Relaxed surfaces of PrPtGa2 (Cmcm)

Miller indices refer to the conventional cell with roughly a = 4.3 Å, b = 10.8 Å, c = 6.8 Å. A slab's termination, or an adsorbate's site, needn't be the most stable one. Unless it was free, the lattice is the bulk crystal's, which may come from another functional.

A (010) slab (12 Ga, 6 Pr and 6 Pt atoms), relaxed in r2SCAN:
24
Lattice="4.3506 0 0 0 6.7988 0 0 0 30.1924" pbc="T T F"
Pr 0 5.099 7.949
Ga 2.175 0.402 8.562
Ga 2.175 2.998 8.562
Pt 0 1.7 9.199
Pt 2.175 5.099 10.232
Ga 0 3.764 10.833
Ga 0 6.435 10.833
Pr 2.175 1.7 11.609
Pr 2.175 5.099 13.203
Ga 0 0.387 13.951
Ga 0 3.012 13.951
Pt 2.175 1.7 14.669
Pt 0 5.099 15.524
Ga 2.175 3.787 16.242
Ga 2.175 6.412 16.242
Pr 0 1.7 16.99
Pr 0 5.099 18.584
Ga 2.175 0.364 19.36
Ga 2.175 3.035 19.36
Pt 0 1.7 19.961
Pt 2.175 5.099 20.993
Ga 0 3.801 21.63
Ga 0 6.397 21.63
Pr 2.175 1.7 22.243

A (112) slab (20 Ga, 10 Pr and 10 Pt atoms), relaxed in r2SCAN:
40
Lattice="5.8293 0 0 -2.5823 10.5542 0 0 0 27.3063" pbc="T T F"
Ga 3.036 0.915 7.668
Pr -0.85 3.533 8.26
Ga -0.384 6.643 8.331
Pt -0.305 9.2 8.278
Pr 2.597 8.278 8.408
Ga 2.111 5.167 8.569
Pt 2.015 2.737 9.039
Ga 0.577 0.498 9.097
Pt 3.693 6.088 10.418
Ga -0.653 8.19 10.555
Pr 3.474 0.359 10.747
Ga 3.541 3.518 10.998
Ga 0.646 2.167 11.104
Pr 0.7 5.267 11.349
Ga 2.269 7.943 11.633
Pt -2.1 10.115 11.637
Ga 3.563 5.287 12.912
Pt 2.101 3.049 13.133
Ga 1.978 0.491 13.534
Pr -0.731 7.946 13.557
Pr 4.937 2.106 13.75
Ga 2.228 9.561 13.772
Pt 2.105 7.003 14.173
Ga 0.643 4.765 14.394
Ga 1.936 2.108 15.673
Pt -2.106 10.491 15.669
Pr 3.506 4.785 15.958
Ga 3.56 7.885 16.202
Ga 0.665 6.533 16.308
Pr 0.732 9.693 16.56
Ga 4.859 1.862 16.752
Pt 0.513 3.963 16.888
Ga -2.2 9.554 18.209
Pt 2.191 7.315 18.267
Ga 2.095 4.884 18.737
Pr 1.609 1.774 18.898
Pt 4.511 0.852 19.028
Ga 4.589 3.409 18.975
Pr -0.773 6.518 19.046
Ga 1.17 9.136 19.639

A (021) slab (12 Ga, 6 Pr and 6 Pt atoms), relaxed in r2SCAN:
24
Lattice="4.3506 0 0 2.1753 8.6875 0 0 0 27.3871" pbc="T T F"
Pr 4.351 2.449 7.868
Ga 2.175 0.225 8.334
Ga 2.175 4.902 8.609
Pt 2.175 7.581 8.815
Ga 4.351 6.565 9.651
Pt 4.351 4.112 10.236
Ga 2.175 2.706 10.388
Pr 4.351 0.595 11.149
Pr 2.175 5.654 11.899
Ga 4.351 3.546 12.786
Pt 2.175 2.095 12.995
Ga 4.351 8.153 13.055
Ga 4.351 1.405 14.333
Pt 2.175 7.464 14.392
Ga 4.351 6.013 14.601
Pr 2.175 3.905 15.488
Pr 2.175 0.277 16.238
Ga 2.175 6.853 16.999
Pt 4.351 5.447 17.151
Ga 4.351 2.994 17.736
Pt 2.175 1.978 18.572
Ga 2.175 4.657 18.778
Ga 4.351 0.647 19.054
Pr 4.351 7.11 19.519

A (170) slab (32 Ga, 16 Pr and 16 Pt atoms), relaxed in r2SCAN:
64
Lattice="6.7988 0 0 0 16.1589 0 0 0 27.3026" pbc="T T F"
Ga 3.727 1.49 8.048
Ga 6.471 1.49 8.048
Pr 1.7 3.831 8.016
Pt 5.099 15.486 8.28
Pt 5.099 3.355 9.248
Pr 5.099 12.458 9.224
Ga 3.796 5.634 9.318
Ga 6.403 5.634 9.318
Pt 1.7 0.848 9.426
Ga 0.429 14.708 9.356
Ga 2.97 14.708 9.356
Pr 1.7 7.868 9.462
Ga 0.392 2.779 10.721
Ga 3.007 2.779 10.721
Pt 5.099 7.441 10.684
Ga 3.791 9.731 10.675
Ga 6.408 9.731 10.675
Pr 1.7 12.033 10.695
Pr 5.099 0.495 10.862
Pt 1.7 5.031 10.933
Pt 5.099 11.605 12.048
Pr 5.099 4.553 12.17
Ga 0.374 6.883 12.218
Ga 3.025 6.883 12.218
Ga 3.77 13.856 12.157
Ga 6.428 13.856 12.157
Pr 1.7 0.003 12.289
Pt 1.7 9.16 12.274
Ga 0.378 11.057 13.498
Ga 3.021 11.057 13.498
Pr 5.099 8.762 13.562
Pt 1.7 13.312 13.644
Pr 1.7 4.017 13.741
Pt 5.099 15.625 13.658
Ga 3.778 1.721 13.804
Ga 6.421 1.721 13.804
Pt 5.099 3.619 15.029
Pr 5.099 12.776 15.014
Ga 3.774 5.896 15.085
Ga 6.424 5.896 15.085
Pr 1.7 8.225 15.133
Ga 0.371 15.082 15.146
Ga 3.029 15.082 15.146
Pt 1.7 1.174 15.254
Pt 5.099 7.747 16.37
Pr 1.7 12.284 16.441
Pr 5.099 0.746 16.607
Ga 0.391 3.048 16.627
Ga 3.008 3.048 16.627
Pt 1.7 5.337 16.618
Ga 3.792 9.999 16.581
Ga 6.407 9.999 16.581
Pr 5.099 4.911 17.841
Pt 5.099 11.93 17.876
Ga 3.828 14.23 17.947
Ga 6.37 14.23 17.947
Ga 0.396 7.145 17.985
Ga 3.003 7.145 17.985
Pr 1.7 0.321 18.078
Pt 1.7 9.424 18.055
Pt 1.7 13.452 19.022
Pr 5.099 8.947 19.286
Ga 0.327 11.288 19.255
Ga 3.072 11.288 19.255
